Relaxed structures from a DFT study of an adlayer of atomic F on Si-terminated Mo5Si3(110)

They can include metastable forms and reference structures, such as a clean host or a free molecule. Learned potentials proposed many of the starting structures, and made any amorphous part.

A slab (F10Mo30Si24), relaxed in rev-vdW-DF2 with the first 21 atoms held:
64
Lattice="10.0396 0 0 -0.743 10.012 0 0 0 22.5" pbc="T T F"
Si 9.141 0.834 6
Si 7.344 2.503 6
Si 5.547 4.172 6
Si 3.75 5.84 6
Si 1.953 7.509 6
Si 0.156 9.178 6
Mo 6.842 0.161 7.01
Mo 1.4 1.508 7.01
Mo 3.248 3.498 7.01
Mo 7.846 4.845 7.01
Mo -0.346 6.835 7.01
Mo 4.251 8.183 7.01
Si 4.121 0.834 7.129
Si 0.527 4.172 7.129
Si 6.973 7.509 7.129
Mo 8.93 2.409 8.058
Mo 5.758 2.597 8.058
Mo 5.335 5.746 8.058
Mo 2.164 5.935 8.058
Mo 1.741 9.083 8.058
Mo 8.61 9.272 8.058
Mo 5.01 0.009 9.38
Si 0.746 0.806 9.393
Si 7.479 0.871 9.379
Mo 3.228 1.664 9.376
Mo 1.421 3.342 9.381
Si 7.195 4.147 9.385
Si 3.899 4.203 9.393
Mo -0.362 4.997 9.375
Si 0.302 7.536 9.385
Si 3.59 7.494 9.379
Mo 6.083 8.335 9.421
Mo 7.857 6.688 9.471
Mo 8.951 2.419 10.83
Mo 5.73 2.594 10.836
Mo 5.382 5.81 10.84
Mo 2.155 5.912 10.83
Mo 1.742 9.111 10.835
Mo 8.549 9.222 10.84
Si 4.108 0.847 11.648
Mo 6.83 0.148 11.735
Si 0.573 4.129 11.651
Mo 7.933 4.778 11.747
Mo -0.273 6.754 11.747
Mo 4.263 8.196 11.735
Mo 1.45 1.504 11.759
Mo 3.255 3.449 11.759
Si 6.962 7.519 11.897
Si 9.156 0.879 12.83
Si 5.629 4.284 12.834
Si 3.707 5.823 12.83
Si 0.049 9.088 12.834
Si 7.264 2.453 12.858
Si 1.996 7.592 12.858
F 2.313 2.514 13.434
F 8.859 5.758 13.379
F 5.056 9.289 13.376
F 6.992 7.49 13.523
F 9.28 1.166 14.414
F 6.985 2.309 14.44
F 5.701 4.525 14.426
F 3.43 5.677 14.414
F 2.119 7.881 14.44
F -0.186 8.997 14.426

A slab (F10Mo30Si24), relaxed in rev-vdW-DF2 with the first 21 atoms held:
64
Lattice="10.0396 0 0 -0.743 10.012 0 0 0 22.5" pbc="T T F"
Si 9.141 0.834 6
Si 7.344 2.503 6
Si 5.547 4.172 6
Si 3.75 5.84 6
Si 1.953 7.509 6
Si 0.156 9.178 6
Mo 6.842 0.161 7.01
Mo 1.4 1.508 7.01
Mo 3.248 3.498 7.01
Mo 7.846 4.845 7.01
Mo -0.346 6.835 7.01
Mo 4.251 8.183 7.01
Si 4.121 0.834 7.129
Si 0.527 4.172 7.129
Si 6.973 7.509 7.129
Mo 8.93 2.409 8.058
Mo 5.758 2.597 8.058
Mo 5.335 5.746 8.058
Mo 2.164 5.935 8.058
Mo 1.741 9.083 8.058
Mo 8.61 9.272 8.058
Mo 5.009 0.01 9.403
Si 0.761 0.79 9.397
Si 7.447 0.859 9.364
Mo 3.225 1.667 9.415
Mo 1.42 3.342 9.39
Si 7.197 4.145 9.402
Si 3.917 4.189 9.397
Mo -0.363 4.998 9.381
Mo 7.868 6.678 9.363
Si 0.304 7.535 9.402
Si 3.599 7.529 9.364
Mo 6.098 8.321 9.46
Mo 8.937 2.374 10.713
Mo 2.199 5.93 10.712
Mo 5.398 5.805 10.835
Mo 8.555 9.206 10.835
Mo 5.752 2.601 10.912
Mo 1.737 9.09 10.912
Mo 6.844 0.153 11.737
Si 4.143 0.814 11.685
Si 0.501 4.196 11.697
Mo 7.957 4.807 11.695
Mo -0.299 6.727 11.695
Mo 4.259 8.182 11.737
Mo 1.389 1.602 11.773
Mo 3.152 3.501 11.773
Si 7.191 7.306 11.774
Si 9.099 0.924 12.799
Si 5.391 4.231 12.778
Si 3.657 5.875 12.797
Si 0.084 9.328 12.778
Si 6.972 2.216 13.15
Si 2.21 7.901 13.148
F 5.424 8.947 13.328
F 2.329 2.498 13.446
F 8.004 3.483 13.643
F 1.025 6.776 13.644
F 5.767 4.515 14.326
F -0.169 8.933 14.327
F 9.085 1.096 14.423
F 3.484 5.875 14.422
F 6.266 1.897 14.553
F 2.477 8.627 14.552

A slab (F10Mo30Si24), relaxed in rev-vdW-DF2 with the first 21 atoms held:
64
Lattice="10.0396 0 0 -0.743 10.012 0 0 0 22.5" pbc="T T F"
Si 9.141 0.834 6
Si 7.344 2.503 6
Si 5.547 4.172 6
Si 3.75 5.84 6
Si 1.953 7.509 6
Si 0.156 9.178 6
Mo 6.842 0.161 7.01
Mo 1.4 1.508 7.01
Mo 3.248 3.498 7.01
Mo 7.846 4.845 7.01
Mo -0.346 6.835 7.01
Mo 4.251 8.183 7.01
Si 4.121 0.834 7.129
Si 0.527 4.172 7.129
Si 6.973 7.509 7.129
Mo 8.93 2.409 8.058
Mo 5.758 2.597 8.058
Mo 5.335 5.746 8.058
Mo 2.164 5.935 8.058
Mo 1.741 9.083 8.058
Mo 8.61 9.272 8.058
Mo 5.002 0.012 9.447
Si 0.765 0.797 9.378
Si 7.451 0.849 9.363
Mo 3.245 1.68 9.444
Mo 1.412 3.347 9.393
Si 7.186 4.141 9.4
Si 3.897 4.211 9.388
Mo -0.371 4.993 9.374
Mo 7.856 6.678 9.372
Si 0.307 7.538 9.379
Si 3.591 7.496 9.367
Mo 6.088 8.314 9.435
Mo 8.931 2.378 10.717
Mo 5.371 5.785 10.843
Mo 2.161 5.916 10.807
Mo 1.768 9.159 10.828
Mo 8.565 9.221 10.809
Mo 5.748 2.552 10.907
Mo 6.878 0.095 11.734
Mo 1.351 1.556 11.745
Mo 3.145 3.485 11.74
Si 0.443 4.235 11.706
Mo 7.921 4.811 11.685
Mo -0.287 6.821 11.674
Mo 4.291 8.124 11.72
Si 7.163 7.322 11.778
Si 4.107 0.813 11.887
Si 9.126 0.898 12.808
Si 5.387 4.158 12.765
Si 3.667 5.819 12.849
Si 1.999 7.617 12.823
Si 0.089 9.187 12.803
Si 7.018 2.205 13.125
F 5.344 8.982 13.337
F 2.188 2.58 13.396
F 4.073 0.748 13.514
F 8.025 3.506 13.609
F 5.768 4.438 14.311
F 9.117 1.134 14.419
F 2.073 7.845 14.419
F -0.175 9.033 14.39
F 3.499 5.714 14.452
F 6.406 1.867 14.561

A slab (F12Mo30Si24), relaxed in rev-vdW-DF2 with the first 21 atoms held:
66
Lattice="10.0396 0 0 -0.743 10.012 0 0 0 22.5" pbc="T T F"
Si 9.141 0.834 6
Si 7.344 2.503 6
Si 5.547 4.172 6
Si 3.75 5.84 6
Si 1.953 7.509 6
Si 0.156 9.178 6
Mo 6.842 0.161 7.01
Mo 1.4 1.508 7.01
Mo 3.248 3.498 7.01
Mo 7.846 4.845 7.01
Mo -0.346 6.835 7.01
Mo 4.251 8.183 7.01
Si 4.121 0.834 7.129
Si 0.527 4.172 7.129
Si 6.973 7.509 7.129
Mo 8.93 2.409 8.058
Mo 5.758 2.597 8.058
Mo 5.335 5.746 8.058
Mo 2.164 5.935 8.058
Mo 1.741 9.083 8.058
Mo 8.61 9.272 8.058
Mo 5.004 0.015 9.438
Si 0.742 0.807 9.368
Si 7.492 0.869 9.369
Mo 3.237 1.655 9.405
Mo 1.41 3.352 9.437
Si 7.188 4.145 9.368
Si 3.898 4.206 9.368
Mo -0.358 4.993 9.406
Mo 7.855 6.69 9.438
Si 0.304 7.544 9.368
Si 3.593 7.482 9.369
Mo 6.088 8.33 9.406
Mo 8.96 2.45 10.826
Mo 5.719 2.565 10.827
Mo 5.366 5.787 10.827
Mo 2.125 5.901 10.827
Mo 1.771 9.124 10.827
Mo 8.57 9.239 10.827
Mo 6.884 0.122 11.707
Mo 1.442 1.47 11.706
Mo 3.289 3.459 11.706
Mo 7.887 4.806 11.707
Mo -0.304 6.797 11.707
Mo 4.293 8.144 11.707
Si 4.132 0.824 11.882
Si 0.539 4.161 11.882
Si 6.984 7.498 11.883
Si 9.197 0.914 12.827
Si 7.27 2.442 12.828
Si 5.602 4.251 12.828
Si 3.674 5.778 12.827
Si 2.008 7.587 12.827
Si 0.081 9.117 12.828
F 2.332 2.495 13.317
F 8.777 5.833 13.316
F 5.183 9.17 13.317
F 4.145 0.812 13.505
F 0.551 4.149 13.505
F 6.996 7.487 13.507
F 9.3 1.162 14.413
F 7.039 2.329 14.415
F 5.7 4.495 14.415
F 3.435 5.658 14.413
F 2.105 7.826 14.415
F -0.155 9.002 14.415

A slab (F12Mo30Si24), relaxed in rev-vdW-DF2 with the first 21 atoms held:
66
Lattice="10.0396 0 0 -0.743 10.012 0 0 0 22.5" pbc="T T F"
Si 9.141 0.834 6
Si 7.344 2.503 6
Si 5.547 4.172 6
Si 3.75 5.84 6
Si 1.953 7.509 6
Si 0.156 9.178 6
Mo 6.842 0.161 7.01
Mo 1.4 1.508 7.01
Mo 3.248 3.498 7.01
Mo 7.846 4.845 7.01
Mo -0.346 6.835 7.01
Mo 4.251 8.183 7.01
Si 4.121 0.834 7.129
Si 0.527 4.172 7.129
Si 6.973 7.509 7.129
Mo 8.93 2.409 8.058
Mo 5.758 2.597 8.058
Mo 5.335 5.746 8.058
Mo 2.164 5.935 8.058
Mo 1.741 9.083 8.058
Mo 8.61 9.272 8.058
Si 7.439 0.856 9.347
Si 3.602 7.536 9.347
Mo 4.996 0.022 9.445
Si 0.765 0.778 9.393
Mo 3.224 1.668 9.441
Mo 1.419 3.344 9.367
Si 7.195 4.138 9.39
Si 3.929 4.186 9.393
Mo -0.368 5.003 9.358
Mo 7.858 6.686 9.392
Si 0.311 7.538 9.391
Mo 6.108 8.311 9.497
Mo 8.934 2.356 10.696
Mo 2.217 5.935 10.697
Mo 5.439 5.816 10.836
Mo 8.548 9.164 10.836
Mo 5.742 2.591 10.907
Mo 1.746 9.101 10.908
Mo 6.882 0.162 11.713
Mo 1.341 1.63 11.749
Mo 3.123 3.549 11.748
Si 0.486 4.209 11.656
Mo 7.966 4.807 11.661
Mo -0.299 6.718 11.661
Mo 4.255 8.143 11.713
Si 4.075 0.875 11.839
Si 7.194 7.304 12.049
Si 9.093 0.898 12.808
Si 5.394 4.215 12.763
Si 3.683 5.883 12.808
Si 0.101 9.328 12.763
Si 6.982 2.226 13.152
Si 2.2 7.889 13.15
F 5.233 9.124 13.267
F 2.196 2.623 13.405
F 4.066 0.886 13.464
F 8.023 3.503 13.607
F 1.003 6.756 13.606
F 7.055 7.433 13.669
F 5.74 4.456 14.321
F -0.114 8.963 14.321
F 9.104 1.092 14.424
F 3.492 5.859 14.424
F 6.384 1.893 14.591
F 2.49 8.509 14.589

A slab (F12Mo30Si24), relaxed in rev-vdW-DF2 with the first 21 atoms held:
66
Lattice="10.0396 0 0 -0.743 10.012 0 0 0 22.5" pbc="T T F"
Si 9.141 0.834 6
Si 7.344 2.503 6
Si 5.547 4.172 6
Si 3.75 5.84 6
Si 1.953 7.509 6
Si 0.156 9.178 6
Mo 6.842 0.161 7.01
Mo 1.4 1.508 7.01
Mo 3.248 3.498 7.01
Mo 7.846 4.845 7.01
Mo -0.346 6.835 7.01
Mo 4.251 8.183 7.01
Si 4.121 0.834 7.129
Si 0.527 4.172 7.129
Si 6.973 7.509 7.129
Mo 8.93 2.409 8.058
Mo 5.758 2.597 8.058
Mo 5.335 5.746 8.058
Mo 2.164 5.935 8.058
Mo 1.741 9.083 8.058
Mo 8.61 9.272 8.058
Mo 5.02 0.039 9.421
Si 0.736 0.814 9.374
Si 7.513 0.849 9.36
Mo 3.232 1.659 9.43
Mo 1.432 3.342 9.369
Si 7.192 4.123 9.396
Si 3.902 4.197 9.416
Mo -0.364 5 9.355
Mo 7.849 6.655 9.421
Si 0.289 7.548 9.377
Si 3.65 7.506 9.357
Mo 6.103 8.324 9.455
Mo 2.19 5.968 10.703
Mo 8.933 2.41 10.822
Mo 1.785 9.169 10.806
Mo 8.612 9.2 10.831
Mo 5.682 2.565 10.867
Mo 5.356 5.765 10.919
Si 0.533 4.202 11.614
Mo 6.833 0.218 11.699
Mo 1.333 1.58 11.724
Mo 7.94 4.851 11.749
Mo -0.286 6.797 11.74
Mo 4.219 8.208 11.726
Mo 3.079 3.535 11.792
Si 4.083 0.88 11.887
Si 7.05 7.484 11.861
Si 9.081 0.71 12.841
Si 5.673 4.16 12.79
Si 1.993 7.469 12.794
Si 0.254 9.204 12.806
Si 7.396 2.508 12.853
Si 4.177 6.219 13.205
F 5.214 9.202 13.29
F 2.189 2.51 13.4
F 8.943 5.737 13.395
F 4.065 0.854 13.512
F 7.098 7.532 13.487
F 3.089 4.981 13.611
F 5.311 3.938 14.348
F 9.033 0.516 14.438
F 2.011 7.251 14.406
F 0.474 9.309 14.398
F 7.542 2.593 14.457
F 4.78 6.527 14.643

A slab (F12Mo30Si24), relaxed in rev-vdW-DF2 with the first 21 atoms held:
66
Lattice="10.0396 0 0 -0.743 10.012 0 0 0 22.5" pbc="T T F"
Si 9.141 0.834 6
Si 7.344 2.503 6
Si 5.547 4.172 6
Si 3.75 5.84 6
Si 1.953 7.509 6
Si 0.156 9.178 6
Mo 6.842 0.161 7.01
Mo 1.4 1.508 7.01
Mo 3.248 3.498 7.01
Mo 7.846 4.845 7.01
Mo -0.346 6.835 7.01
Mo 4.251 8.183 7.01
Si 4.121 0.834 7.129
Si 0.527 4.172 7.129
Si 6.973 7.509 7.129
Mo 8.93 2.409 8.058
Mo 5.758 2.597 8.058
Mo 5.335 5.746 8.058
Mo 2.164 5.935 8.058
Mo 1.741 9.083 8.058
Mo 8.61 9.272 8.058
Si 0.729 0.811 9.385
Si 7.494 0.876 9.377
Mo 3.213 1.644 9.417
Mo 1.41 3.36 9.423
Si 7.195 4.144 9.373
Si 3.911 4.183 9.366
Mo -0.363 5.012 9.423
Mo 7.867 6.686 9.357
Si 3.61 7.523 9.377
Si 0.296 7.551 9.411
Mo 6.097 8.351 9.36
Mo 5.007 0.019 9.455
Mo 2.137 5.938 10.723
Mo 8.957 2.467 10.824
Mo 5.712 2.574 10.826
Mo 5.367 5.77 10.806
Mo 1.778 9.091 10.918
Mo 8.605 9.245 10.87
Si 7.001 7.492 11.621
Mo 6.92 0.12 11.729
Mo 1.444 1.562 11.726
Mo 3.254 3.52 11.717
Mo 7.849 4.854 11.72
Mo -0.381 6.758 11.781
Mo 4.339 8.138 11.757
Si 4.16 0.847 11.865
Si 0.513 4.201 11.869
Si 9.205 0.965 12.849
Si 7.261 2.471 12.818
Si 5.531 4.247 12.825
Si 3.638 5.824 12.793
Si 0.161 9.332 12.807
Si 2.287 7.928 13.175
F 2.349 2.542 13.344
F 8.55 5.967 13.385
F 5.349 9.078 13.365
F 4.26 0.865 13.488
F 0.459 4.197 13.499
F 1.071 6.818 13.594
F 7.059 2.398 14.414
F 5.637 4.511 14.411
F 3.405 5.832 14.402
F -0.063 8.97 14.363
F 9.252 1.111 14.453
F 2.56 8.547 14.618

A slab (F16Mo30Si24), relaxed in rev-vdW-DF2 with the first 21 atoms held:
70
Lattice="10.0396 0 0 -0.743 10.012 0 0 0 22.5" pbc="T T F"
Si 9.141 0.834 6
Si 7.344 2.503 6
Si 5.547 4.172 6
Si 3.75 5.84 6
Si 1.953 7.509 6
Si 0.156 9.178 6
Mo 6.842 0.161 7.01
Mo 1.4 1.508 7.01
Mo 3.248 3.498 7.01
Mo 7.846 4.845 7.01
Mo -0.346 6.835 7.01
Mo 4.251 8.183 7.01
Si 4.121 0.834 7.129
Si 0.527 4.172 7.129
Si 6.973 7.509 7.129
Mo 8.93 2.409 8.058
Mo 5.758 2.597 8.058
Mo 5.335 5.746 8.058
Mo 2.164 5.935 8.058
Mo 1.741 9.083 8.058
Mo 8.61 9.272 8.058
Si 7.441 0.814 9.336
Mo 4.992 0.017 9.427
Si 0.775 0.778 9.39
Mo 3.235 1.664 9.401
Mo 1.401 3.34 9.412
Si 7.177 4.134 9.37
Si 3.87 4.217 9.372
Mo 9.658 4.974 9.396
Si 0.293 7.496 9.427
Si 3.614 7.491 9.36
Mo 6.079 8.319 9.412
Mo 7.859 6.686 9.459
Mo 8.89 2.358 10.646
Mo 5.384 5.774 10.787
Mo 2.16 5.951 10.772
Mo 1.784 9.076 10.791
Mo 5.708 2.603 10.921
Mo 8.608 9.233 10.898
Mo 6.867 0.162 11.7
Mo 1.356 1.569 11.734
Mo 3.167 3.448 11.72
Mo 7.9 4.768 11.704
Mo 4.282 8.188 11.712
Si 4.024 0.805 11.847
Si 0.499 4.168 11.784
Si 6.961 7.461 11.84
Mo -0.225 6.754 11.886
Si 5.388 4.287 12.786
Si 3.467 5.744 12.798
Si 0.358 8.993 12.784
Si 8.865 0.31 13.154
Si 6.858 2.131 13.179
F 2.312 2.497 13.347
F 8.553 5.814 13.315
F 5.128 9.217 13.262
F 0.397 4.076 13.428
F 4.019 0.757 13.472
F 9.877 1.588 13.508
F 6.886 7.493 13.461
F 7.977 3.296 13.582
F 4.115 6.966 13.726
Si 1.018 6.572 14.207
F 2.358 5.428 14.296
F 0.462 9.602 14.278
F 5.662 4.504 14.368
F 6.253 1.85 14.626
F 7.875 9.754 14.623
F 1.9 7.721 14.886
F 0.107 6.023 15.381

A slab (F16Mo30Si24), relaxed in rev-vdW-DF2 with the first 21 atoms held:
70
Lattice="10.0396 0 0 -0.743 10.012 0 0 0 22.5" pbc="T T F"
Si 9.141 0.834 6
Si 7.344 2.503 6
Si 5.547 4.172 6
Si 3.75 5.84 6
Si 1.953 7.509 6
Si 0.156 9.178 6
Mo 6.842 0.161 7.01
Mo 1.4 1.508 7.01
Mo 3.248 3.498 7.01
Mo 7.846 4.845 7.01
Mo -0.346 6.835 7.01
Mo 4.251 8.183 7.01
Si 4.121 0.834 7.129
Si 0.527 4.172 7.129
Si 6.973 7.509 7.129
Mo 8.93 2.409 8.058
Mo 5.758 2.597 8.058
Mo 5.335 5.746 8.058
Mo 2.164 5.935 8.058
Mo 1.741 9.083 8.058
Mo 8.61 9.272 8.058
Mo 5.018 0.025 9.406
Si 0.761 0.833 9.356
Si 7.47 0.883 9.375
Mo 3.246 1.66 9.425
Mo 1.401 3.361 9.435
Si 7.204 4.105 9.386
Si 3.883 4.208 9.369
Mo 9.642 4.976 9.404
Si 0.302 7.492 9.386
Si 3.629 7.485 9.365
Mo 6.081 8.351 9.402
Mo 7.841 6.686 9.457
Mo 8.593 9.251 10.716
Mo 5.389 5.781 10.778
Mo 2.151 5.965 10.791
Mo 1.824 9.045 10.78
Mo 8.913 2.367 10.893
Mo 5.747 2.602 10.929
Mo 6.883 0.052 11.707
Mo 1.398 1.445 11.71
Mo 3.193 3.452 11.716
Mo 7.908 4.882 11.721
Mo 4.326 8.182 11.722
Si 0.477 4.189 11.802
Mo -0.176 6.872 11.809
Si 4.101 0.819 11.856
Si 6.963 7.51 11.853
Si 5.337 4.268 12.792
Si 3.435 5.736 12.816
Si 0.222 9.157 12.758
Si 7.175 2.438 12.971
Si 9.435 1.189 13.159
F 2.245 2.535 13.309
F 8.643 6.011 13.269
F 5.074 9.273 13.288
F 0.429 4.189 13.444
F 4.012 0.836 13.478
F 6.882 7.535 13.474
F 7.598 9.999 13.583
F 7.862 3.767 13.737
F 4.244 6.921 13.674
Si 1.104 6.853 14.079
F 6.625 1.764 14.322
F 2.362 5.603 14.303
F 5.493 4.416 14.395
F -0.037 9.291 14.377
F 2.108 8.018 14.545
F 9.641 1.83 14.607
F 0.23 6.469 15.34

A slab (F16Mo30Si24), relaxed in rev-vdW-DF2 with the first 21 atoms held:
70
Lattice="10.0396 0 0 -0.743 10.012 0 0 0 22.5" pbc="T T F"
Si 9.141 0.834 6
Si 7.344 2.503 6
Si 5.547 4.172 6
Si 3.75 5.84 6
Si 1.953 7.509 6
Si 0.156 9.178 6
Mo 6.842 0.161 7.01
Mo 1.4 1.508 7.01
Mo 3.248 3.498 7.01
Mo 7.846 4.845 7.01
Mo -0.346 6.835 7.01
Mo 4.251 8.183 7.01
Si 4.121 0.834 7.129
Si 0.527 4.172 7.129
Si 6.973 7.509 7.129
Mo 8.93 2.409 8.058
Mo 5.758 2.597 8.058
Mo 5.335 5.746 8.058
Mo 2.164 5.935 8.058
Mo 1.741 9.083 8.058
Mo 8.61 9.272 8.058
Si 7.22 4.153 9.338
Si 3.581 7.482 9.338
Mo 5.013 0.008 9.398
Si 0.75 0.813 9.413
Si 7.501 0.834 9.392
Mo 3.252 1.665 9.408
Mo 1.412 3.33 9.423
Si 3.868 4.24 9.362
Mo -0.366 4.964 9.417
Si 0.31 7.493 9.412
Mo 6.078 8.33 9.416
Mo 7.87 6.71 9.457
Mo 5.738 2.584 10.708
Mo 5.398 5.812 10.782
Mo 1.768 9.112 10.758
Mo 8.911 2.365 10.877
Mo 2.158 5.957 10.862
Mo 8.592 9.279 10.906
Mo 4.208 8.265 11.621
Mo 6.693 0.188 11.74
Mo 3.277 3.543 11.7
Mo 7.781 4.775 11.702
Mo 1.476 1.601 11.78
Si 0.542 4.146 11.803
Mo -0.239 6.756 11.832
Si 4.074 0.833 11.863
Si 6.985 7.529 11.859
Si 5.527 4.144 12.779
Si 3.801 5.915 12.772
Si 0.343 8.934 12.772
Si 9.112 0.601 12.962
Si 7.705 2.776 13.175
F 2.48 2.614 13.341
F 8.654 5.746 13.29
F 5.13 9.045 13.287
F 0.37 4.018 13.419
F 4.058 0.769 13.489
F 6.987 7.481 13.473
F 6.539 1.614 13.562
F 0.306 1.499 13.679
F 4.339 6.299 14.238
Si 1.113 6.703 14.176
F 8.452 0.078 14.325
F 0.299 9.329 14.337
F 5.548 3.96 14.387
F 2.255 7.835 14.387
F 1.974 5.405 14.582
F 8.252 3.02 14.65
F 0.045 6.811 15.345

A slab (F16Mo30Si24), relaxed in rev-vdW-DF2 with the first 21 atoms held:
70
Lattice="10.0396 0 0 -0.743 10.012 0 0 0 22.5" pbc="T T F"
Si 9.141 0.834 6
Si 7.344 2.503 6
Si 5.547 4.172 6
Si 3.75 5.84 6
Si 1.953 7.509 6
Si 0.156 9.178 6
Mo 6.842 0.161 7.01
Mo 1.4 1.508 7.01
Mo 3.248 3.498 7.01
Mo 7.846 4.845 7.01
Mo -0.346 6.835 7.01
Mo 4.251 8.183 7.01
Si 4.121 0.834 7.129
Si 0.527 4.172 7.129
Si 6.973 7.509 7.129
Mo 8.93 2.409 8.058
Mo 5.758 2.597 8.058
Mo 5.335 5.746 8.058
Mo 2.164 5.935 8.058
Mo 1.741 9.083 8.058
Mo 8.61 9.272 8.058
Mo 5.006 0.001 9.444
Si 0.756 0.812 9.373
Si 7.43 0.819 9.385
Mo 3.241 1.662 9.41
Mo 1.418 3.349 9.412
Si 3.888 4.212 9.374
Si 7.163 4.169 9.37
Mo 9.668 4.975 9.408
Mo 7.85 6.691 9.429
Si 0.295 7.488 9.357
Si 3.605 7.47 9.373
Mo 6.075 8.319 9.383
Mo 8.928 2.381 10.668
Mo 1.767 9.059 10.679
Mo 5.328 5.815 10.812
Mo 8.567 9.28 10.848
Mo 5.748 2.592 10.878
Mo 2.13 5.932 10.88
Mo 1.311 1.535 11.72
Mo 3.208 3.432 11.723
Mo 7.944 4.786 11.691
Mo -0.367 6.821 11.716
Mo 4.257 8.218 11.738
Mo 6.938 0.124 11.819
Si 4.068 0.799 11.784
Si 0.523 4.14 11.836
Si 6.94 7.476 11.833
Si 5.516 4.256 12.737
Si 0.255 9.119 12.681
Si 3.693 5.697 12.787
Si 6.774 2.134 13.207
Si 1.588 7.085 13.219
F 2.339 2.432 13.315
F 8.726 5.842 13.299
F 4.021 0.685 13.397
F 6.793 7.275 13.436
F 5.181 9.104 13.351
F 0.514 4.115 13.466
F 9.901 1.341 13.647
F 8.005 3.195 13.573
F 2.836 8.144 13.594
Si 8.589 0.309 13.829
F 0.741 9.437 14.202
F 5.934 4.606 14.257
F 3.727 5.917 14.387
F 5.872 2.081 14.519
F 8.38 8.949 14.46
F 1.208 6.562 14.67
F 8.021 0.966 15.183

A slab (F17Mo30Si24), relaxed in rev-vdW-DF2 with the first 21 atoms held:
71
Lattice="10.0396 0 0 -0.743 10.012 0 0 0 22.5" pbc="T T F"
Si 9.141 0.834 6
Si 7.344 2.503 6
Si 5.547 4.172 6
Si 3.75 5.84 6
Si 1.953 7.509 6
Si 0.156 9.178 6
Mo 6.842 0.161 7.01
Mo 1.4 1.508 7.01
Mo 3.248 3.498 7.01
Mo 7.846 4.845 7.01
Mo -0.346 6.835 7.01
Mo 4.251 8.183 7.01
Si 4.121 0.834 7.129
Si 0.527 4.172 7.129
Si 6.973 7.509 7.129
Mo 8.93 2.409 8.058
Mo 5.758 2.597 8.058
Mo 5.335 5.746 8.058
Mo 2.164 5.935 8.058
Mo 1.741 9.083 8.058
Mo 8.61 9.272 8.058
Si 0.756 0.8 9.337
Si 7.513 0.844 9.323
Mo 5.001 0.019 9.394
Mo 3.239 1.671 9.405
Mo 1.393 3.314 9.406
Si 3.862 4.212 9.392
Si 7.218 4.215 9.372
Mo -0.335 5.006 9.437
Si 0.302 7.501 9.369
Si 3.627 7.477 9.413
Mo 6.077 8.354 9.418
Mo 7.842 6.702 9.459
Mo 5.767 2.571 10.679
Mo 1.74 9.109 10.735
Mo 8.86 2.461 10.808
Mo 8.657 9.236 10.796
Mo 5.313 5.737 10.886
Mo 2.219 5.901 10.892
Mo 6.823 0.205 11.622
Mo 1.412 1.431 11.652
Mo 3.247 3.328 11.73
Si 0.58 4.171 11.79
Mo 7.856 4.646 11.801
Mo -0.356 7.004 11.778
Si 6.917 7.54 11.811
Mo 4.3 8.254 11.787
Si 4.101 0.773 11.851
Si 9.098 0.845 12.685
Si 1.794 7.628 12.751
Si 3.604 5.782 12.946
Si 5.801 4.502 13.106
F 8.767 5.872 13.233
F 2.172 2.441 13.295
F 5.312 9.401 13.319
F 4.789 3.199 13.43
F 0.562 4.263 13.422
F 6.953 7.481 13.448
F 4.015 0.733 13.477
F 4.328 7.112 13.713
Si -0.504 8.547 13.857
Si 8.085 3.259 13.975
F 8.206 9.678 14.135
F 9.305 2.014 14.154
F 0.563 9.739 14.173
F 3.116 5.05 14.291
F 1.995 7.639 14.361
F 6.92 2.267 14.486
F 5.894 5.07 14.61
F 8.511 4.107 15.242
F 9.329 7.737 15.202

A slab (F17Mo30Si24), relaxed in rev-vdW-DF2 with the first 21 atoms held:
71
Lattice="10.0396 0 0 -0.743 10.012 0 0 0 22.5" pbc="T T F"
Si 9.141 0.834 6
Si 7.344 2.503 6
Si 5.547 4.172 6
Si 3.75 5.84 6
Si 1.953 7.509 6
Si 0.156 9.178 6
Mo 6.842 0.161 7.01
Mo 1.4 1.508 7.01
Mo 3.248 3.498 7.01
Mo 7.846 4.845 7.01
Mo -0.346 6.835 7.01
Mo 4.251 8.183 7.01
Si 4.121 0.834 7.129
Si 0.527 4.172 7.129
Si 6.973 7.509 7.129
Mo 8.93 2.409 8.058
Mo 5.758 2.597 8.058
Mo 5.335 5.746 8.058
Mo 2.164 5.935 8.058
Mo 1.741 9.083 8.058
Mo 8.61 9.272 8.058
Si 7.452 0.809 9.342
Si 3.844 4.159 9.344
Mo 4.991 0.009 9.418
Si 0.754 0.808 9.427
Mo 3.228 1.66 9.398
Mo 1.398 3.336 9.396
Si 7.214 4.137 9.427
Mo -0.361 5.001 9.386
Mo 7.863 6.681 9.405
Si 0.272 7.533 9.357
Si 3.605 7.486 9.354
Mo 6.088 8.318 9.39
Mo 5.345 5.683 10.644
Mo 8.88 2.359 10.666
Mo 1.708 9.131 10.721
Mo 2.168 5.907 10.83
Mo 5.702 2.581 10.936
Mo 8.626 9.229 10.926
Mo 6.805 0.08 11.69
Mo 3.131 3.432 11.713
Si 0.482 4.142 11.715
Mo -0.371 6.711 11.706
Mo 4.319 8.073 11.678
Si 4.045 0.791 11.786
Si 6.965 7.46 11.767
Mo 1.368 1.482 11.868
Mo 7.866 4.814 11.855
Si 1.912 7.609 12.666
Si 5.115 3.838 13.11
Si 8.743 0.355 13.152
Si 6.859 2.059 13.156
Si 3.143 5.47 13.158
Si -0.183 8.709 13.187
F 0.409 4.055 13.339
F 5.08 9.13 13.276
F 4.041 0.749 13.413
F 9.808 1.633 13.438
F 2.309 2.51 13.382
F 6.284 5.021 13.411
F 8.81 5.845 13.376
F 6.938 7.458 13.401
F 7.987 3.262 13.521
F 1.536 0.008 13.633
F 4.335 6.561 13.594
F 2.196 7.852 14.25
F 2.458 5.217 14.571
F 6.441 1.696 14.656
F 4.773 3.583 14.66
F -0.516 8.182 14.657
F 7.75 9.979 14.684
